Relaxed point defects in Ba4V2O8Te (C2/m)

Each is one defect in a periodic cell, named by the atoms that it adds and removes. Nearby atoms may have rearranged, and its site needn't be the most stable one. Unless it was free, the lattice is the bulk crystal's, which may come from another functional.

One O vacancy (Ba24O47Te6V12), relaxed in r2SCAN:
89
Lattice="5.0999 -8.5994 0.0002 5.0999 8.5994 0.0002 -2.7496 0 21.4084" pbc="T T T"
Ba 3.441 -5.751 0.889
Ba 3.403 0 0.869
Ba 3.439 5.751 0.889
O 3.519 -2.884 1.264
O 5.932 -1.443 1.349
O 5.934 1.446 1.344
O 3.518 2.884 1.267
O 5.959 -4.275 1.455
O 0.874 -1.454 1.524
O 8.539 0 1.522
O 0.873 1.455 1.53
O 5.957 4.278 1.459
V 5.119 -2.849 1.904
V 0.027 -0.001 1.882
V 5.12 2.849 1.905
O 3.053 -5.546 3.52
O 3.049 5.542 3.519
Ba 2.011 -2.881 3.594
O 4.936 -2.715 3.599
O 3.349 0 3.649
Ba 6.662 0.004 3.594
O 4.939 2.706 3.6
Ba 2.011 2.881 3.595
V 3.423 -5.708 5.19
V 3.42 5.707 5.187
V 3.468 0.001 5.369
O 5.118 -5.757 5.49
O 5.115 5.755 5.486
O 7.795 -1.451 5.784
O 7.795 1.452 5.789
Ba 0.074 -0.001 5.867
O 5.118 0 5.882
O 2.742 -4.343 5.994
O 2.678 -1.406 5.969
O 2.678 1.407 5.971
O 2.74 4.344 5.995
Ba 5.247 -2.932 6.123
Ba 5.249 2.938 6.122
Ba 2.025 -2.833 8.541
Ba 7.005 0.004 8.475
Ba 2.021 2.834 8.538
Te 0.17 0.002 9.137
Te 5.372 -2.9 9.378
Te 5.366 2.903 9.376
Te 2.072 -2.855 12.036
Te 7.127 0.004 12.019
Te 2.064 2.846 12.019
Ba 0.272 -0.01 12.611
Ba 5.412 -2.874 12.882
Ba 5.408 2.876 12.881
Ba 2.177 -2.82 15.305
Ba 7.346 0.002 15.311
Ba 2.173 2.815 15.314
O 4.714 -4.328 15.445
O 4.721 1.403 15.445
O 4.715 4.328 15.445
O -0.388 -1.472 15.496
O 4.724 -1.403 15.45
O -0.387 1.473 15.509
O 2.309 -5.725 15.849
O 2.309 5.729 15.842
O 2.337 0 15.902
V 3.998 -5.711 16.181
V 4.037 0.001 16.173
V 3.998 5.714 16.173
Ba 5.519 -2.871 17.814
O 2.617 -2.849 17.81
Ba 0.407 -0.005 17.827
O 4.459 0.007 17.849
O 7.719 0.009 17.838
O 2.617 2.874 17.813
Ba 5.516 2.866 17.814
O 4.373 -5.67 17.867
O 4.372 5.688 17.86
V 2.367 -2.864 19.496
V 7.468 0.002 19.524
V 2.367 2.868 19.499
O 1.528 -4.287 19.979
O 1.511 -1.454 19.988
O 6.618 -1.414 20.008
O 6.614 1.412 20.016
O 1.515 1.452 19.98
O 1.525 4.285 19.992
O 3.959 -2.867 20.166
O -1.135 0 20.182
O 3.959 2.868 20.167
Ba 4.071 0.001 20.546
Ba 4.051 -5.717 20.562
Ba 4.051 5.72 20.561

One O vacancy (Ba24O47Te6V12, charge +1, atomic moments summing to 0.7 μB), loosely relaxed in r2SCAN:
89
Lattice="5.0999 -8.5994 0.0002 5.0999 8.5994 0.0002 -2.7496 0 21.4084" pbc="T T T"
Ba 3.443 0 0.842
Ba 3.433 5.714 0.85
Ba 3.433 -5.713 0.851
O 3.53 -2.868 1.264
O 5.959 -1.441 1.328
O 5.959 1.444 1.319
O 3.528 2.869 1.262
O 5.968 -4.274 1.466
O 0.864 -1.435 1.526
O 0.863 1.436 1.531
O 5.967 4.276 1.47
O 8.606 0 1.571
V 5.134 -2.836 1.898
V 0.065 -0.001 1.942
V 5.133 2.836 1.894
O 3.147 -5.561 3.481
O 3.153 5.544 3.477
Ba 2.049 -2.916 3.624
O 4.961 -2.654 3.592
O 3.024 -0.002 3.642
Ba 6.633 0.01 3.597
O 4.962 2.639 3.586
Ba 2.049 2.916 3.623
V 3.462 -5.724 5.164
V 3.463 5.722 5.159
V 3.371 0 5.349
O 5.15 -5.803 5.489
O 5.15 5.801 5.487
O 7.805 -1.437 5.713
O 5.056 0 5.72
O 7.804 1.439 5.731
O 2.771 -4.351 5.943
O 2.768 4.354 5.942
O 2.662 -1.407 6.03
Ba 0.053 -0.002 5.988
O 2.66 1.406 6.03
Ba 5.274 -2.896 6.133
Ba 5.269 2.903 6.122
Ba 2.034 -2.83 8.594
Ba 2.025 2.837 8.589
Ba 7.005 0.006 8.695
Te 0.176 -0.005 9.259
Te 5.374 -2.911 9.368
Te 5.36 2.917 9.386
Te 2.052 -2.826 12.03
Te 2.051 2.825 12.032
Te 7.133 0.006 12.088
Ba 0.272 -0.003 12.798
Ba 5.399 -2.897 12.854
Ba 5.393 2.894 12.85
Ba 2.183 -2.853 15.299
Ba 7.287 0.001 15.34
Ba 2.181 2.849 15.297
O 4.702 -4.333 15.438
O 4.701 -1.401 15.45
O 4.699 1.401 15.444
O 4.703 4.332 15.441
O -0.401 -1.465 15.454
O -0.4 1.464 15.463
O 2.305 -5.732 15.857
O 2.309 0.001 15.884
O 2.304 5.735 15.855
V 3.999 -5.727 16.162
V 4.007 0.001 16.165
V 3.998 5.729 16.16
O 4.398 -5.707 17.846
Ba 5.5 -2.872 17.792
O 2.623 -2.846 17.806
Ba 0.396 -0.005 17.804
O 4.433 0.008 17.843
O 2.622 2.873 17.805
Ba 5.5 2.865 17.792
O 4.398 5.722 17.844
O 7.733 0.013 17.86
V 2.366 -2.865 19.487
V 7.47 0.002 19.541
V 2.366 2.869 19.486
O 1.522 -4.288 19.966
O 1.513 -1.452 19.981
O 6.614 -1.408 20.034
O 6.611 1.406 20.045
O 1.517 1.45 19.969
O 1.519 4.286 19.976
O 3.956 -2.878 20.159
O -1.146 0 20.232
O 3.957 2.877 20.158
Ba 4.065 -5.711 20.512
Ba 4.056 0.001 20.493
Ba 4.067 5.714 20.512

One O vacancy (Ba24O47Te6V12, charge +2), loosely relaxed in r2SCAN:
89
Lattice="5.0999 -8.5994 0.0002 5.0999 8.5994 0.0002 -2.7496 0 21.4084" pbc="T T T"
Ba 3.436 -5.72 0.867
Ba 3.437 0.004 0.857
Ba 3.437 5.734 0.859
O 3.545 -2.866 1.265
O 5.969 1.46 1.338
O 3.54 2.892 1.264
O 5.967 -1.422 1.361
O 5.986 -4.259 1.475
O 0.878 1.452 1.549
O 5.985 4.291 1.473
O 0.882 -1.42 1.551
O 8.624 0.015 1.562
V 5.144 -2.827 1.909
V 5.142 2.856 1.899
V 0.078 0.015 1.971
O 3.113 5.667 3.529
O 3.115 -5.646 3.564
Ba 2.074 -2.881 3.613
O 4.939 -2.689 3.607
Ba 6.723 0.067 3.593
O 4.949 2.7 3.597
Ba 2.059 2.958 3.622
O 3.051 0.036 3.676
V 3.495 -5.692 5.241
V 3.487 5.8 5.199
V 3.43 0.064 5.367
O 5.19 -5.746 5.53
O 5.183 5.846 5.492
O 5.12 0.044 5.716
O 7.877 -1.357 5.814
O 7.855 1.509 5.925
O 2.825 -4.277 5.965
Ba 0.133 0.048 5.995
O 2.751 1.491 6.042
O 2.798 4.43 5.988
Ba 5.292 -2.805 6.136
O 2.717 -1.33 6.085
Ba 5.314 2.979 6.112
Ba 2.133 3.024 8.436
Ba 2.139 -2.681 8.547
Ba 7.135 0.181 8.526
Te 0.327 0.222 9.278
Te 5.486 -2.708 9.441
Te 5.455 3.039 9.42
Te 1.932 2.664 11.934
Te 2.005 -2.974 11.996
Te 7.108 -0.108 12
Ba 5.328 -2.981 12.927
Ba 5.297 2.732 12.898
Ba 0.198 -0.166 13.014
Ba 2.138 -2.963 15.312
Ba 7.23 -0.062 15.327
Ba 2.136 2.796 15.283
O 4.663 -4.407 15.396
O -0.444 -1.537 15.407
O 4.644 -1.474 15.4
O 4.651 1.331 15.361
O -0.451 1.387 15.433
O 4.636 4.256 15.399
O 2.249 -0.055 15.797
O 2.255 5.677 15.826
O 2.264 -5.789 15.851
V 3.964 -5.798 16.139
V 3.947 -0.06 16.098
V 3.952 5.663 16.126
O 4.383 -5.776 17.812
O 2.617 -2.856 17.8
Ba 5.47 -2.905 17.804
Ba 0.384 -0.047 17.811
O 4.368 -0.032 17.774
O 7.7 -0.017 17.844
O 2.599 2.825 17.774
Ba 5.463 2.81 17.803
O 4.37 5.668 17.8
V 2.351 -2.881 19.485
V 7.456 -0.016 19.532
V 2.345 2.847 19.462
O 1.501 4.267 19.946
O 1.507 -4.305 19.957
O 1.493 -1.472 19.977
O 6.597 -1.422 20.028
O 1.498 1.435 19.963
O 6.592 1.387 20.032
O 3.934 2.858 20.139
O 3.939 -2.888 20.165
O -1.158 -0.016 20.214
Ba 4.063 -5.719 20.519
Ba 4.038 -0.007 20.493
Ba 4.061 5.694 20.514

One O vacancy (Ba24O47Te6V12, charge -1, atomic moments summing to 0.9 μB), loosely relaxed in r2SCAN:
89
Lattice="5.0999 -8.5994 0.0002 5.0999 8.5994 0.0002 -2.7496 0 21.4084" pbc="T T T"
Ba 3.378 -5.726 0.821
Ba 3.37 5.719 0.817
Ba 3.394 -0.008 0.904
O 8.587 -0.009 1.204
O 3.478 -2.888 1.255
O 3.482 2.872 1.25
O 5.934 -4.287 1.415
O 0.861 -1.41 1.397
O 5.912 -1.442 1.444
O 0.854 1.409 1.405
O 5.917 1.445 1.438
O 5.921 4.286 1.435
V 5.074 -2.878 1.921
V -0.014 -0.005 1.874
V 5.071 2.869 1.921
O 3.078 -5.695 3.557
Ba 1.943 -2.876 3.578
O 4.814 -2.892 3.616
O -0.285 -0.005 3.566
O 2.977 -0.011 3.599
Ba 7.059 0.003 3.559
Ba 1.935 2.876 3.577
O 4.815 2.865 3.613
O 3.078 5.671 3.55
V 3.46 -5.719 5.24
V 3.46 5.709 5.233
V 3.424 -0.002 5.266
O 5.129 -0.001 5.509
O 5.151 -5.739 5.571
O 5.151 5.729 5.564
O 7.847 -1.473 5.906
O 7.847 1.468 5.922
O 2.741 -4.336 5.976
O 2.752 -1.406 6.005
O 2.75 1.404 5.998
O 2.741 4.33 5.976
Ba 5.29 -2.818 6.091
Ba 0.11 -0.004 6.082
Ba 5.287 2.819 6.097
Ba 2.056 -2.88 8.521
Ba 2.045 2.863 8.523
Ba 7.182 0.007 8.825
Te 5.403 -2.846 9.394
Te 0.346 0.001 9.382
Te 5.396 2.849 9.387
Te 2.093 -2.917 12.017
Te 2.085 2.905 12.013
Te 7.289 -0.008 12.242
Ba 5.43 -2.83 12.922
Ba 5.428 2.826 12.917
Ba 0.459 -0.005 13.028
Ba 2.181 -2.96 15.286
Ba 2.182 2.943 15.285
O 4.675 -4.315 15.372
O 4.78 -1.409 15.409
O 4.776 1.4 15.41
O 4.676 4.304 15.376
O -0.317 -1.506 15.547
O 2.336 -0.007 15.453
Ba 7.392 -0.002 15.569
O -0.311 1.499 15.558
O 2.322 -5.757 15.908
O 2.32 5.746 15.909
V 3.977 -0.006 16.002
V 4.024 -5.69 16.186
V 4.022 5.683 16.182
Ba 0.803 -0.016 17.726
O 4.076 -0.004 17.722
O 4.391 -5.476 17.846
Ba 5.389 -2.86 17.839
O 2.468 -2.639 17.785
O 2.464 2.624 17.788
Ba 5.39 2.852 17.84
O 4.394 5.488 17.845
O -1.82 0.019 18
V 7.336 -0.002 19.369
V 2.238 -2.812 19.491
V 2.236 2.801 19.492
O 1.425 -4.278 19.943
O 6.668 -1.494 19.933
O 6.636 1.471 19.944
O 1.417 4.261 19.946
O 1.335 1.412 20.048
O 3.868 -2.805 20.142
O 1.324 -1.438 20.06
O 3.862 2.816 20.148
Ba 3.972 -5.685 20.499
Ba 3.985 0 20.545
Ba 3.975 5.667 20.51
